Relaxed structures from a DFT study of interstitial H next to interstitial H in WSe2 (P63/mmc); 2H polytype, at the measured lattice

They can include metastable forms, forms that only their symmetry keeps from distorting, and reference structures, such as a clean host or a free molecule. Many lattices were held, and may come from another functional. Learned potentials proposed many of the starting structures, and made any amorphous part.

A supercell with the defect (2 H, 80 Se and 40 W atoms), relaxed in r2SCAN:
122
Lattice="6.564 -11.3692 0 3.282 0 12.96 -11.487 -8.5269 0" pbc="T T T"
H -8.532 -8.349 0.018
Se -3.321 -18.928 1.632
Se -4.931 -16.106 1.598
Se -1.646 -16.108 1.592
Se -6.571 -13.266 1.599
Se -3.291 -13.266 1.587
Se -0.004 -13.267 1.581
Se 3.282 -13.264 1.584
Se -8.209 -10.465 1.629
Se -4.93 -10.422 1.593
Se -1.648 -10.421 1.581
Se 1.638 -10.421 1.581
Se 4.92 -10.417 1.594
Se -6.53 -7.557 1.628
Se -3.286 -7.576 1.593
Se -0.003 -7.578 1.584
Se 3.28 -7.578 1.592
Se -4.923 -4.739 1.593
Se -1.642 -4.736 1.588
Se 1.641 -4.738 1.597
Se -0.001 -1.894 1.593
W -1.644 -12.316 3.25
W 1.638 -12.315 3.249
W -0.004 -9.475 3.25
W -4.945 -17.99 3.284
W -1.643 -17.997 3.268
W -6.567 -15.158 3.266
W -3.286 -15.157 3.262
W -0.002 -15.156 3.257
W -8.209 -12.335 3.285
W -4.926 -12.317 3.262
W 4.919 -12.315 3.259
W -9.852 -9.477 3.269
W -6.565 -9.475 3.269
W -3.284 -9.474 3.258
W 3.275 -9.475 3.258
W -4.908 -6.621 3.282
W -1.642 -6.632 3.257
W 1.636 -6.634 3.26
W -3.284 -3.786 3.257
W -0.003 -3.79 3.262
Se -3.288 -18.946 4.938
Se -4.926 -16.095 4.941
Se -1.642 -16.101 4.93
Se -6.557 -13.27 4.942
Se -3.28 -13.261 4.925
Se -0.003 -13.259 4.92
Se 3.276 -13.26 4.923
Se -8.208 -10.425 4.94
Se -4.921 -10.422 4.93
Se -1.642 -10.424 4.92
Se 1.632 -10.424 4.92
Se 4.905 -10.425 4.938
Se -6.562 -7.576 4.939
Se -3.271 -7.584 4.936
Se -0.003 -7.585 4.924
Se 3.275 -7.582 4.929
Se -4.923 -4.722 4.936
Se -1.645 -4.737 4.926
Se 1.627 -4.747 4.939
Se -0.007 -1.896 4.932
Se -1.643 -18.001 8.029
Se -3.284 -15.162 8.034
Se -0.006 -15.153 8.018
Se 3.296 -15.148 8.021
Se -4.922 -12.322 8.029
Se -1.638 -12.328 8.018
Se 1.648 -12.313 8.031
Se 4.926 -12.311 8.036
Se -6.566 -9.478 8.021
Se -3.276 -9.477 8.021
Se 0.018 -9.471 8.022
Se 3.291 -9.473 8.039
Se 6.564 -9.472 8.039
Se -4.92 -6.629 8.019
Se -1.633 -6.631 8.028
Se 1.647 -6.636 8.037
Se 4.925 -6.637 8.04
Se 0.004 -3.79 8.034
Se 3.281 -3.805 8.024
Se 1.63 -0.943 8.025
W -1.638 -16.105 9.698
W 1.645 -16.088 9.675
W -3.278 -13.265 9.698
W 0.003 -13.265 9.693
W 3.287 -13.262 9.7
W -4.922 -10.426 9.692
W -1.619 -10.432 9.676
W 1.648 -10.421 9.702
W 4.927 -10.421 9.71
W 8.207 -10.422 9.702
W -6.563 -7.579 9.69
W -3.276 -7.577 9.69
W 0.004 -7.581 9.7
W 3.285 -7.581 9.71
W 6.567 -7.58 9.71
W -1.638 -4.737 9.698
W 1.643 -4.741 9.702
W 4.925 -4.74 9.702
W 0.001 -1.895 9.702
W 3.267 -1.906 9.678
Se -6.598 -9.497 11.332
Se -3.242 -9.495 11.328
Se -4.918 -6.59 11.331
Se -1.634 -18.001 11.367
Se -3.274 -15.156 11.373
Se 0.007 -15.156 11.362
Se 3.282 -15.158 11.364
Se -4.919 -12.315 11.367
Se -1.633 -12.316 11.362
Se 1.643 -12.318 11.368
Se 4.926 -12.319 11.376
Se 0.004 -9.478 11.366
Se 3.285 -9.476 11.379
Se 6.571 -9.476 11.378
Se -1.64 -6.633 11.367
Se 1.641 -6.633 11.375
Se 4.926 -6.63 11.379
Se 0.001 -3.791 11.371
Se 3.282 -3.789 11.367
Se 1.644 -0.952 11.367
H -4.596 -8.705 12.942
